Relaxed structures from a DFT study of interstitial H in amorphous In-Ga oxide (In:Ga = 1:5)

They can include metastable forms and reference structures, such as a clean host or a free molecule. Learned potentials proposed many of the starting structures, and made any amorphous part.

A periodic cell (Ga60HIn12O108, charge -1), relaxed in HSE06:
181
Lattice="13.1346 0 0 0 13.1346 0 0 0 13.1346" pbc="T T T"
O 9.335 1.809 0.048
O 6.607 9.641 0.122
Ga 0.565 6.436 0.384
O 1.057 12.594 0.463
O 7.715 5.116 0.618
Ga 10.462 7.562 0.63
Ga 2.071 9.383 0.594
O 9.308 9.063 0.663
O 11.635 10.953 0.713
In 5.917 3.967 0.984
Ga 0 3.283 1.128
O 8.695 11.548 1.068
O 6.827 0.534 1.24
O 4.611 7.239 1.163
O 1.801 7.627 1.191
Ga 3.091 2.047 1.258
O 0.191 5.088 1.567
Ga 9.965 2.177 1.711
In 5.449 9.104 1.787
Ga 5.217 12.821 1.811
O 3.482 0.339 1.893
O 1.42 2.374 1.949
O 4.177 3.312 1.942
O 9.857 6.381 1.93
O 11.697 2.618 1.981
Ga 1.985 12.368 2.001
O 11.616 8.222 2.119
O 2.195 10.499 2.122
Ga 8.133 12.843 2.239
Ga 8.509 5.154 2.26
Ga 8.557 10.118 2.274
Ga 11.701 10.052 2.338
O 5.304 11.069 2.443
Ga 3.168 7.189 2.532
H 6.705 3.931 2.553
O 9.412 3.643 2.709
O 7.373 8.781 2.75
O 9.472 0.78 2.904
O 2.699 5.494 3.069
O 10.129 10.414 3.227
Ga 10.813 7.142 3.382
O 4.379 8.332 3.416
O 1.294 0.001 3.518
Ga 3.838 4.109 3.609
In 0.683 5.31 3.634
O 12.925 10.425 3.551
O 7.785 11.541 3.55
O 5.654 0.209 3.688
Ga 1.456 9.79 3.69
Ga 1.268 1.936 3.763
O 7.765 5.892 3.802
O 1.79 7.992 3.895
O 11.787 5.749 4.002
In 11.033 3.78 4.051
Ga 6.029 11.565 4.14
O 0.079 3.351 4.237
Ga 7.89 7.713 4.194
O 2.887 2.719 4.381
O 9.67 8.078 4.44
O 5.072 4.964 4.547
O 7.425 2.945 4.711
Ga 9.88 0.594 4.752
Ga 6.796 4.663 4.85
O 11.146 1.882 5.006
Ga 4.942 8.627 5.138
Ga 10.084 10.337 5.07
In 6.278 1.327 5.349
O 4.925 10.493 5.251
O 1.809 10.637 5.297
Ga 1.473 12.529 5.293
O 6.651 8.036 5.5
O 1.094 1.334 5.627
O 1.15 5.876 5.565
O 10.096 12.129 5.574
O 9.745 4.346 5.729
Ga 2.035 7.473 5.678
O 8.415 0.981 5.866
O 3.211 13.097 5.933
Ga 12.682 2.287 6.042
O 11.543 9.519 5.974
Ga 3.081 1.939 6.086
O 6.253 12.447 6.14
O 3.781 7.688 6.177
Ga 8.545 3.015 6.308
O 8.633 10.077 6.267
O 13.065 11.999 6.257
O 4.834 2.408 6.411
Ga 0.181 10.122 6.397
Ga 4.489 11.877 6.467
O 7.248 4.497 6.717
In 8.277 12.087 6.834
O 12.295 3.889 6.87
Ga 13.035 5.581 6.899
O 11.545 6.622 6.924
O 9.121 7.262 6.922
O 1.096 8.504 6.858
Ga 10.696 8.251 6.989
Ga 9.932 5.594 7.066
O 3.763 5.231 7.359
In 7.579 8.596 7.409
O 2.225 2.808 7.573
O 12.369 1.44 7.704
In 5.48 4.118 7.686
Ga 12.81 12.824 7.844
O 9.393 2.473 7.899
Ga 4.318 7.048 7.909
O 5.542 8.617 8.015
O 6.674 1.574 8.145
O 4.248 11.318 8.188
Ga 2.343 4.567 8.269
O 0.941 5.696 8.322
O 0.121 10.125 8.358
In 11.341 3.033 8.634
O 10.405 9.22 8.607
O 1.368 12.882 8.563
Ga 1.48 8.791 8.745
O 7.305 10.562 8.735
O 3.671 0.701 8.841
Ga 2.016 1.494 8.847
O 10.163 4.906 8.754
O 5.633 6.063 8.819
O 8.696 12.759 8.757
Ga 8.308 1.43 8.924
O 2.882 7.523 8.943
Ga 5.514 10.184 8.938
O 11.528 12.141 8.961
Ga 5.256 1.464 9.263
O 8.106 7.641 9.345
Ga 11.723 10.337 9.292
Ga 2.815 11.953 9.346
O 5.107 3.302 9.611
O 2.472 10.103 9.783
Ga 6.789 6.627 10.05
O 12.378 4.229 10.124
O 2.425 4.659 10.134
Ga 9.639 8.304 10.086
Ga 8.272 11.482 10.096
O 1.171 2.162 10.268
Ga 11.027 5.421 10.298
O 0.754 7.893 10.252
O 10.967 1.763 10.403
O 11.103 7.231 10.421
Ga 2.075 6.504 10.451
Ga 11.193 13.096 10.514
O 8.243 1.871 10.714
O 5.081 10.161 10.719
O 7.306 4.99 10.805
O 5.489 0.703 10.901
Ga 0.852 3.938 11.031
Ga 3.448 9.312 11.146
O 8.76 9.616 11.145
O 11.607 9.878 11.072
O 9.793 12.124 11.123
O 2.621 12.604 11.077
Ga 5.782 3.915 11.185
Ga 12.559 8.327 11.403
O 3.412 7.461 11.462
O 7.249 11.963 11.548
Ga 9.754 2.547 11.553
O 10.002 4.405 11.637
O 12.649 12.713 11.557
O 6.367 7.455 11.696
Ga 4.03 0.274 11.895
O 1.08 5.688 11.944
In 1.113 0.933 11.964
Ga 8.503 5.363 12.158
Ga 5.853 10.962 12.223
In 7.177 0.869 12.277
O 9.12 7.099 12.269
Ga 7.833 8.51 12.433
O 6.259 2.74 12.522
O 0.337 2.876 12.542
O 4.928 4.989 12.461
Ga 4.77 6.809 12.528
O 3.068 1.68 12.616
O 0.704 9.701 12.557
In 9.909 10.805 12.67
Ga 13.07 11.362 12.759
O 12.13 7.303 12.89
O 3.648 9.732 12.93
O 4.921 12.298 13.07

A periodic cell (Ga60HIn12O108, charge -1), relaxed in r2SCAN:
181
Lattice="13.1346 0 0 0 13.1346 0 0 0 13.1346" pbc="T T T"
O 10.088 1.53 0.064
O 6.636 9.575 0.18
Ga 0.59 6.512 0.421
O 1.03 12.62 0.451
Ga 2.175 9.431 0.558
Ga 10.476 7.553 0.688
O 9.362 9.067 0.715
O 11.679 10.903 0.697
O 7.577 4.854 0.934
O 8.725 11.553 1.075
Ga 3.193 2.137 1.192
Ga 0.012 3.337 1.167
O 4.592 7.324 1.169
O 1.837 7.703 1.205
O 6.813 0.538 1.319
H 8.277 2.449 1.283
In 6.53 2.94 1.558
O 0.173 5.16 1.589
Ga 9.979 2.242 1.75
O 3.481 0.375 1.829
Ga 5.177 12.763 1.831
O 1.53 2.5 1.941
O 4.446 3.234 1.929
In 5.591 9.02 1.904
O 9.97 6.362 2.024
Ga 1.982 12.408 1.976
O 11.723 2.784 2.134
O 2.274 10.541 2.104
O 11.674 8.232 2.185
Ga 8.227 12.864 2.244
Ga 8.634 10.126 2.297
Ga 8.644 5.171 2.386
Ga 11.762 10.065 2.356
Ga 3.217 7.201 2.539
O 5.352 11.018 2.451
O 9.563 0.774 2.941
O 2.737 5.459 2.911
O 7.503 8.777 2.875
O 9.445 3.653 2.971
O 10.194 10.449 3.287
O 1.326 0.046 3.505
Ga 3.939 4.132 3.513
Ga 10.945 7.14 3.464
O 4.424 8.34 3.493
O 13.01 10.486 3.531
In 0.785 5.318 3.633
O 7.844 11.57 3.568
O 5.57 0.15 3.687
Ga 1.376 1.971 3.743
O 6.595 3.088 3.704
Ga 1.532 9.808 3.669
O 7.758 5.904 3.834
O 1.835 7.994 3.891
In 11.16 3.797 4.128
O 11.916 5.774 4.133
Ga 6.087 11.55 4.132
O 0.202 3.362 4.319
Ga 7.997 7.696 4.327
O 2.999 2.743 4.351
O 4.945 5.238 4.501
O 9.799 7.986 4.6
Ga 6.627 4.678 4.683
Ga 9.837 0.776 4.795
In 6.232 1.508 5.122
O 11.226 1.906 5.121
Ga 10.107 10.57 5.117
Ga 4.998 8.624 5.21
O 5.091 10.51 5.349
O 1.861 10.655 5.296
Ga 1.521 12.552 5.283
O 8.318 1.573 5.538
O 1.193 1.348 5.634
O 1.254 5.864 5.579
O 6.694 7.993 5.577
Ga 2.094 7.484 5.678
O 9.844 12.324 5.708
O 9.804 4.406 5.826
O 3.27 13.112 5.907
O 11.54 9.665 5.958
Ga 3.103 1.968 6.086
Ga 12.813 2.348 6.085
O 3.816 7.694 6.232
O 13.061 12.039 6.202
O 6.345 12.621 6.155
O 8.719 9.983 6.28
O 4.861 2.398 6.422
O 7.137 4.161 6.413
Ga 0.211 10.152 6.375
Ga 8.692 3.108 6.498
Ga 4.593 11.98 6.471
Ga 10.563 8.316 6.761
O 1.107 8.509 6.831
O 12.325 3.95 6.905
Ga 13.063 5.664 6.869
O 11.575 6.737 6.924
O 9.076 7.193 6.967
In 8.14 11.898 6.998
Ga 10.061 5.64 7.161
O 3.828 5.183 7.441
In 7.545 8.46 7.52
O 2.194 2.853 7.551
O 12.517 1.485 7.749
In 5.546 4.009 7.803
Ga 12.791 12.816 7.821
Ga 4.36 6.979 7.941
O 9.455 2.392 8.013
O 5.513 8.591 8.046
O 4.336 11.41 8.193
O 6.672 1.91 8.323
Ga 2.333 4.591 8.288
O 0.951 5.756 8.312
O 0.132 10.155 8.324
O 10.379 9.189 8.546
O 1.35 12.872 8.538
In 11.424 3.043 8.695
O 5.859 6.019 8.676
Ga 1.49 8.779 8.709
O 7.333 10.496 8.704
O 3.605 0.759 8.801
Ga 1.911 1.523 8.806
O 10.132 4.886 8.827
O 8.481 12.8 8.837
Ga 5.493 10.173 8.925
O 11.456 12.131 8.888
O 2.933 7.513 8.987
Ga 8.277 1.493 9.094
Ga 11.704 10.312 9.225
Ga 5.165 1.534 9.311
Ga 2.827 11.999 9.309
O 8.104 7.525 9.44
O 2.498 10.126 9.679
O 4.952 3.322 9.779
Ga 9.644 8.301 10.03
O 12.316 4.262 10.228
O 2.358 4.675 10.153
Ga 6.792 6.469 10.153
O 0.72 7.898 10.2
Ga 8.222 11.433 10.154
O 10.97 1.718 10.349
O 1.092 2.187 10.255
Ga 10.894 5.375 10.448
Ga 2.057 6.524 10.493
O 11.015 7.194 10.547
Ga 11.177 13.052 10.494
O 5.097 10.086 10.69
O 5.434 0.544 10.806
O 8.289 1.782 10.925
O 7.17 4.862 11.037
O 11.608 9.865 11.022
Ga 0.825 3.974 11.077
Ga 3.405 9.334 11.082
O 9.771 12.055 11.083
O 2.589 12.575 11.068
O 8.759 9.525 11.179
Ga 12.533 8.299 11.376
Ga 5.539 3.863 11.456
O 12.662 12.659 11.489
O 3.282 7.549 11.563
O 7.184 11.802 11.612
Ga 9.887 2.441 11.677
O 6.298 7.414 11.705
O 9.899 4.34 11.774
Ga 3.983 0.251 11.892
In 1.064 0.954 11.958
O 1.027 5.74 11.967
In 7.01 0.699 12.235
O 4.514 5.027 12.33
Ga 5.704 10.816 12.298
Ga 8.342 5.192 12.424
Ga 7.801 8.419 12.44
O 8.98 6.934 12.545
O 0.799 9.715 12.504
O 3.05 1.699 12.563
O 0.319 2.9 12.578
Ga 4.682 6.778 12.551
O 6.062 2.552 12.663
In 9.935 10.767 12.665
Ga 13.103 11.341 12.723
O 3.715 9.903 12.835
O 12.134 7.368 12.932
O 4.992 12.355 13.067

A periodic cell (Ga60HIn12O108, charge -1), relaxed in HSE06:
181
Lattice="13.1346 0 0 0 13.1346 0 0 0 13.1346" pbc="T T T"
O 10.02 1.57 0.067
O 6.629 9.574 0.168
Ga 0.59 6.501 0.419
O 1.026 12.632 0.461
Ga 2.152 9.429 0.561
Ga 10.474 7.555 0.687
O 9.364 9.068 0.711
O 11.662 10.915 0.708
O 7.596 4.841 0.922
O 8.737 11.544 1.076
Ga 3.193 2.124 1.205
Ga 0.021 3.327 1.168
O 4.583 7.338 1.159
O 1.83 7.698 1.203
O 6.801 0.501 1.291
H 8.227 2.408 1.357
In 6.519 2.955 1.56
O 0.19 5.146 1.585
O 3.486 0.364 1.835
Ga 9.988 2.232 1.764
Ga 5.175 12.743 1.82
O 1.534 2.493 1.949
O 4.44 3.231 1.935
In 5.587 9.02 1.892
O 9.965 6.358 2.013
Ga 1.978 12.414 1.982
O 11.732 2.767 2.127
O 2.249 10.548 2.102
O 11.653 8.236 2.185
Ga 8.217 12.859 2.228
Ga 8.631 10.123 2.298
Ga 8.647 5.166 2.378
Ga 11.739 10.065 2.362
Ga 3.216 7.207 2.537
O 5.334 11.005 2.452
O 9.549 0.765 2.941
O 2.73 5.47 2.925
O 7.494 8.772 2.852
O 9.466 3.657 2.953
O 10.178 10.437 3.304
O 1.331 0.052 3.514
Ga 3.927 4.135 3.514
Ga 10.93 7.134 3.456
O 4.45 8.32 3.486
O 12.992 10.477 3.53
O 7.825 11.561 3.544
In 0.778 5.307 3.628
O 5.58 0.143 3.68
O 6.588 3.083 3.707
Ga 1.517 9.822 3.668
Ga 1.373 1.974 3.752
O 7.744 5.891 3.817
O 1.861 8.022 3.891
In 11.162 3.793 4.121
O 11.909 5.762 4.101
Ga 6.078 11.542 4.121
O 0.195 3.362 4.311
Ga 7.984 7.685 4.298
O 2.99 2.748 4.358
O 4.943 5.225 4.498
O 9.776 7.969 4.579
Ga 6.62 4.668 4.68
Ga 9.825 0.772 4.793
In 6.233 1.501 5.109
O 11.216 1.905 5.106
Ga 10.093 10.557 5.133
Ga 5.004 8.621 5.204
O 5.085 10.511 5.342
O 1.842 10.669 5.29
Ga 1.517 12.561 5.291
O 8.312 1.583 5.534
O 1.186 1.356 5.637
O 1.235 5.895 5.556
O 6.705 8.005 5.564
Ga 2.098 7.5 5.673
O 9.817 12.319 5.697
O 9.803 4.405 5.822
O 3.267 13.115 5.917
O 11.535 9.664 5.97
Ga 3.112 1.969 6.087
Ga 12.793 2.335 6.082
O 3.822 7.693 6.228
O 13.069 12.044 6.225
O 6.344 12.615 6.155
O 8.709 9.996 6.305
O 4.874 2.394 6.407
O 7.134 4.166 6.414
Ga 0.212 10.16 6.386
Ga 8.687 3.114 6.495
Ga 4.593 11.979 6.47
Ga 10.601 8.317 6.815
O 1.124 8.527 6.831
O 12.328 3.94 6.899
Ga 13.072 5.648 6.858
O 11.591 6.729 6.912
O 9.108 7.213 6.986
In 8.129 11.902 7.001
Ga 10.072 5.644 7.145
O 3.838 5.176 7.449
In 7.556 8.464 7.503
O 2.223 2.839 7.567
O 12.485 1.482 7.743
In 5.548 4.007 7.798
Ga 12.805 12.828 7.838
Ga 4.365 6.979 7.937
O 9.446 2.411 8.014
O 5.534 8.592 8.044
O 4.336 11.4 8.188
O 6.671 1.9 8.332
Ga 2.344 4.586 8.29
O 0.958 5.738 8.293
O 0.135 10.144 8.33
O 1.367 12.885 8.539
O 10.405 9.191 8.566
In 11.419 3.044 8.69
O 5.859 6.02 8.674
Ga 1.498 8.774 8.712
O 7.33 10.516 8.717
O 3.631 0.75 8.82
Ga 1.951 1.521 8.831
O 10.157 4.892 8.808
O 8.5 12.804 8.824
Ga 5.499 10.171 8.926
O 11.49 12.134 8.916
O 2.93 7.503 8.975
Ga 8.28 1.493 9.084
Ga 11.722 10.318 9.246
Ga 5.178 1.538 9.332
Ga 2.831 11.991 9.31
O 8.105 7.544 9.433
O 2.507 10.119 9.68
O 4.974 3.329 9.775
Ga 9.647 8.304 10.038
Ga 6.797 6.483 10.141
Ga 8.227 11.453 10.15
O 12.315 4.248 10.225
O 2.349 4.678 10.151
O 0.726 7.898 10.208
O 1.112 2.18 10.266
O 10.959 1.72 10.351
Ga 10.902 5.374 10.434
Ga 2.062 6.523 10.494
Ga 11.179 13.058 10.509
O 11.011 7.189 10.552
O 5.095 10.096 10.691
O 5.43 0.569 10.839
O 8.288 1.778 10.912
O 7.175 4.883 11.032
O 11.609 9.854 11.029
Ga 0.823 3.971 11.077
Ga 3.41 9.336 11.088
O 9.783 12.041 11.082
O 2.586 12.58 11.06
O 8.762 9.523 11.185
Ga 12.539 8.298 11.385
Ga 5.554 3.877 11.453
O 3.3 7.544 11.539
O 12.653 12.677 11.52
O 7.191 11.832 11.604
Ga 9.873 2.456 11.664
O 6.303 7.417 11.698
O 9.892 4.348 11.75
Ga 3.976 0.236 11.901
In 1.068 0.954 11.964
O 1.029 5.738 11.965
In 7.015 0.726 12.236
O 4.532 5.035 12.331
Ga 5.734 10.829 12.281
Ga 8.346 5.202 12.415
Ga 7.801 8.421 12.436
Ga 4.686 6.784 12.545
O 8.976 6.941 12.549
O 0.77 9.726 12.525
O 3.048 1.677 12.582
O 0.33 2.895 12.58
O 6.086 2.577 12.663
In 9.931 10.763 12.668
Ga 13.09 11.356 12.749
O 3.683 9.887 12.835
O 12.136 7.364 12.936
O 4.966 12.322 13.064

A periodic cell (Ga60HIn12O108, charge -1), relaxed in r2SCAN:
181
Lattice="13.1346 0 0 0 13.1346 0 0 0 13.1346" pbc="T T T"
O 9.459 1.758 0.102
O 6.647 9.614 0.115
Ga 0.565 6.5 0.43
O 1.07 12.628 0.51
Ga 2.144 9.424 0.609
Ga 10.428 7.485 0.676
O 9.353 9.022 0.677
O 7.573 4.751 0.791
O 11.719 10.873 0.766
In 5.501 3.703 0.954
O 8.764 11.502 1.04
O 4.593 7.237 1.13
O 6.903 0.535 1.214
Ga 3.37 2.184 1.192
Ga 0.135 3.325 1.206
O 1.824 7.672 1.231
O 0.328 5.138 1.636
Ga 10.038 2.194 1.745
O 3.555 0.402 1.847
In 5.484 9.085 1.775
Ga 5.267 12.835 1.77
O 1.643 2.485 1.952
O 9.907 6.257 1.982
Ga 2.078 12.442 1.997
O 11.741 2.792 2.053
H 5.163 5.964 2.101
O 2.26 10.547 2.139
O 11.626 8.156 2.17
Ga 8.228 12.829 2.175
Ga 8.53 5.069 2.297
Ga 8.597 10.093 2.27
Ga 11.745 9.983 2.4
O 5.356 11.058 2.393
O 5.385 5.106 2.528
Ga 3.135 7.211 2.591
O 7.437 8.725 2.764
O 9.601 0.722 2.864
O 9.335 3.526 2.87
O 2.865 5.505 3.253
O 10.16 10.38 3.28
Ga 10.879 7.053 3.434
O 4.43 8.309 3.416
O 1.405 0.072 3.528
O 7.846 11.526 3.502
O 5.666 0.176 3.627
O 12.961 10.403 3.616
In 0.831 5.273 3.717
Ga 1.525 9.841 3.703
Ga 1.525 2.011 3.759
O 7.822 5.827 3.842
O 6.067 3.183 3.947
O 1.813 8.022 3.912
Ga 4.261 4.331 3.964
In 11.121 3.764 4.052
O 11.903 5.703 4.058
Ga 6.091 11.565 4.095
Ga 7.954 7.673 4.224
O 0.219 3.319 4.279
O 3.123 2.848 4.431
O 9.746 7.937 4.543
Ga 9.832 0.748 4.735
Ga 6.77 4.669 4.824
O 11.228 1.89 5.055
Ga 4.973 8.629 5.144
Ga 10.051 10.558 5.102
In 6.195 1.483 5.167
O 5.013 10.498 5.245
O 1.864 10.677 5.324
Ga 1.544 12.576 5.3
O 8.322 1.61 5.413
O 5.109 5.225 5.363
O 6.674 8.007 5.493
O 1.254 1.388 5.641
O 1.199 5.896 5.663
Ga 2.039 7.515 5.702
O 9.799 12.316 5.665
O 9.839 4.36 5.769
O 3.302 13.117 5.903
Ga 12.815 2.345 6.043
O 11.491 9.677 5.966
O 6.34 12.515 6.033
Ga 3.122 1.966 6.146
O 3.765 7.782 6.204
O 13.061 12.069 6.192
O 8.676 9.99 6.276
Ga 0.17 10.175 6.348
Ga 4.577 11.916 6.432
Ga 8.787 3.025 6.508
O 4.871 2.303 6.629
O 7.295 4.113 6.552
Ga 10.561 8.317 6.789
O 1.037 8.531 6.843
O 12.362 3.934 6.91
O 11.553 6.728 6.896
Ga 13.041 5.667 6.963
O 9.07 7.196 6.956
In 8.101 11.919 7.02
Ga 10.034 5.622 7.097
In 7.512 8.502 7.423
In 5.376 4.265 7.458
O 3.606 5.336 7.511
O 2.201 2.856 7.608
O 12.514 1.47 7.702
Ga 12.83 12.818 7.833
Ga 4.279 7.099 7.92
O 9.563 2.274 7.98
O 5.489 8.668 8
O 6.819 1.196 8.139
O 4.313 11.4 8.168
O 0.137 10.214 8.319
Ga 2.244 4.566 8.375
O 0.841 5.719 8.478
O 10.41 9.217 8.543
O 1.389 12.884 8.53
O 5.774 6.127 8.601
In 11.481 3.007 8.707
Ga 1.459 8.857 8.729
O 7.307 10.564 8.702
O 10.164 4.848 8.758
O 8.874 12.619 8.812
O 3.642 0.746 8.856
Ga 1.968 1.516 8.861
Ga 5.497 10.214 8.942
Ga 8.402 1.277 8.998
O 2.851 7.581 8.969
O 11.557 12.154 8.971
Ga 5.301 1.469 9.094
Ga 11.724 10.333 9.252
Ga 2.846 11.999 9.323
O 5.248 3.318 9.428
O 8.075 7.646 9.359
O 2.493 10.141 9.742
Ga 6.777 6.578 10.031
Ga 9.637 8.326 9.991
O 12.317 4.246 10.244
O 2.395 4.66 10.229
O 0.684 7.941 10.212
Ga 8.327 11.402 10.16
O 1.076 2.178 10.268
Ga 10.893 5.367 10.382
Ga 1.986 6.535 10.439
O 11.052 1.732 10.461
O 10.985 7.186 10.503
Ga 11.224 13.056 10.556
O 5.079 10.129 10.71
O 5.489 0.756 10.805
O 8.327 1.78 10.751
O 7.287 4.973 10.814
O 11.585 9.843 11.04
Ga 5.762 3.864 11.092
Ga 0.818 3.959 11.111
Ga 3.416 9.33 11.136
O 8.77 9.563 11.145
O 2.628 12.571 11.076
O 9.82 12.1 11.196
Ga 12.474 8.254 11.372
O 3.317 7.486 11.492
O 7.213 11.911 11.511
Ga 9.815 2.489 11.608
O 6.301 7.44 11.645
O 12.684 12.666 11.589
O 9.907 4.361 11.715
Ga 4.043 0.315 11.814
In 1.12 0.939 11.991
O 1.005 5.757 11.963
In 7.128 0.817 12.226
Ga 5.817 10.922 12.232
O 4.841 4.949 12.336
Ga 8.335 5.193 12.322
O 6.356 2.759 12.432
Ga 7.815 8.439 12.419
Ga 4.711 6.77 12.477
O 8.964 6.935 12.487
O 0.797 9.711 12.545
O 3.049 1.681 12.556
O 0.33 2.891 12.605
In 10.017 10.72 12.681
Ga 0.01 11.349 12.813
O 12.098 7.316 12.925
O 3.728 9.766 12.928
O 4.979 12.361 13.016

A periodic cell (Ga60HIn12O108, charge -1), relaxed in HSE06:
181
Lattice="13.1346 0 0 0 13.1346 0 0 0 13.1346" pbc="T T T"
O 9.491 1.762 0.108
O 6.639 9.606 0.108
Ga 0.571 6.502 0.431
O 1.055 12.653 0.527
Ga 2.14 9.436 0.614
Ga 10.426 7.485 0.675
O 9.355 9.021 0.671
O 7.576 4.75 0.787
O 11.702 10.881 0.772
In 5.483 3.705 0.933
O 8.777 11.492 1.043
O 4.599 7.245 1.128
O 6.899 0.509 1.198
Ga 3.368 2.173 1.194
Ga 0.145 3.326 1.208
O 1.827 7.679 1.232
O 0.343 5.138 1.633
Ga 10.059 2.189 1.75
O 3.56 0.393 1.848
In 5.497 9.078 1.779
Ga 5.265 12.816 1.767
O 1.651 2.493 1.961
O 9.903 6.253 1.972
Ga 2.071 12.455 2.004
O 11.757 2.787 2.056
H 5.141 5.952 2.089
O 2.25 10.564 2.14
O 11.609 8.159 2.167
Ga 8.23 12.823 2.162
Ga 8.533 5.062 2.289
Ga 8.6 10.091 2.273
Ga 11.727 9.983 2.401
O 5.355 11.046 2.395
O 5.353 5.092 2.507
Ga 3.134 7.223 2.595
O 7.438 8.724 2.752
O 9.586 0.726 2.865
O 9.359 3.531 2.859
O 2.853 5.521 3.261
O 10.15 10.368 3.297
Ga 10.87 7.045 3.423
O 4.445 8.305 3.415
O 1.412 0.085 3.538
O 7.836 11.524 3.485
O 5.669 0.168 3.624
O 12.95 10.402 3.602
In 0.827 5.266 3.713
Ga 1.513 9.858 3.7
Ga 1.524 2.019 3.766
O 7.8 5.816 3.822
O 6.063 3.182 3.939
O 1.832 8.052 3.913
Ga 4.248 4.335 3.958
O 11.899 5.693 4.032
In 11.123 3.763 4.051
Ga 6.09 11.562 4.09
Ga 7.946 7.66 4.203
O 0.219 3.322 4.279
O 3.118 2.853 4.434
O 9.729 7.913 4.522
Ga 9.819 0.752 4.734
Ga 6.756 4.664 4.814
O 11.221 1.892 5.043
In 6.194 1.486 5.143
Ga 4.976 8.632 5.143
Ga 10.046 10.554 5.119
O 5.021 10.504 5.25
O 1.845 10.692 5.317
Ga 1.543 12.587 5.308
O 8.315 1.622 5.413
O 5.1 5.216 5.352
O 6.683 8.017 5.481
O 1.25 1.397 5.647
O 1.182 5.925 5.641
Ga 2.042 7.531 5.696
O 9.777 12.318 5.655
O 9.838 4.36 5.771
O 3.299 13.121 5.914
Ga 12.802 2.336 6.039
O 11.493 9.677 5.975
O 6.344 12.52 6.037
Ga 3.129 1.969 6.148
O 3.771 7.78 6.202
O 13.07 12.074 6.216
O 8.671 10.004 6.294
Ga 0.175 10.185 6.363
Ga 4.584 11.925 6.434
Ga 8.777 3.034 6.508
O 7.287 4.121 6.542
O 4.883 2.308 6.602
Ga 10.598 8.319 6.831
O 1.058 8.55 6.844
O 12.362 3.924 6.904
Ga 13.047 5.652 6.949
O 11.567 6.721 6.892
O 9.1 7.216 6.967
In 8.095 11.921 7.025
Ga 10.042 5.629 7.085
In 7.523 8.502 7.405
In 5.38 4.256 7.456
O 3.62 5.325 7.517
O 2.226 2.845 7.625
O 12.486 1.469 7.696
Ga 12.838 12.83 7.85
Ga 4.284 7.093 7.918
O 9.543 2.292 7.987
O 5.51 8.663 7.997
O 6.811 1.189 8.175
O 4.313 11.391 8.163
O 0.138 10.198 8.329
Ga 2.253 4.565 8.376
O 0.846 5.702 8.456
O 1.4 12.895 8.534
O 5.771 6.124 8.604
O 10.433 9.215 8.56
In 11.47 3.006 8.697
O 10.174 4.849 8.74
Ga 1.465 8.848 8.734
O 7.304 10.581 8.71
O 8.876 12.621 8.804
O 3.659 0.738 8.868
Ga 1.996 1.514 8.883
Ga 5.501 10.209 8.937
Ga 8.404 1.276 9.004
O 2.852 7.569 8.966
O 11.584 12.153 8.995
Ga 5.306 1.469 9.129
O 8.075 7.657 9.345
Ga 11.739 10.336 9.274
Ga 2.847 11.991 9.321
O 5.256 3.319 9.431
O 2.503 10.131 9.739
Ga 6.781 6.589 10.021
Ga 9.633 8.329 9.992
O 12.309 4.233 10.237
O 2.381 4.666 10.228
O 0.689 7.933 10.219
Ga 8.323 11.412 10.157
O 1.094 2.175 10.279
Ga 10.882 5.348 10.372
O 11.036 1.728 10.452
Ga 1.999 6.536 10.45
O 10.968 7.167 10.499
Ga 11.223 13.057 10.57
O 5.08 10.131 10.706
O 5.468 0.767 10.841
O 8.332 1.754 10.764
O 7.289 4.99 10.812
O 11.581 9.812 11.043
Ga 5.773 3.88 11.088
Ga 0.81 3.961 11.108
Ga 3.421 9.333 11.139
O 8.768 9.557 11.147
O 2.618 12.571 11.068
O 9.831 12.069 11.185
Ga 12.45 8.213 11.35
O 3.334 7.487 11.483
O 7.212 11.923 11.508
Ga 9.812 2.484 11.611
O 6.308 7.44 11.639
O 12.672 12.681 11.616
O 9.892 4.355 11.698
Ga 4.024 0.292 11.831
In 1.111 0.945 11.998
O 1.005 5.759 11.964
In 7.107 0.826 12.224
Ga 5.827 10.919 12.224
O 4.848 4.959 12.33
Ga 8.332 5.199 12.322
O 6.37 2.777 12.426
Ga 7.817 8.439 12.417
Ga 4.721 6.779 12.479
O 8.961 6.936 12.491
O 3.035 1.656 12.57
O 0.336 2.897 12.607
O 0.797 9.745 12.569
In 10.015 10.713 12.682
Ga 0.004 11.367 12.841
O 12.1 7.313 12.927
O 3.717 9.759 12.923
O 4.968 12.337 13.017
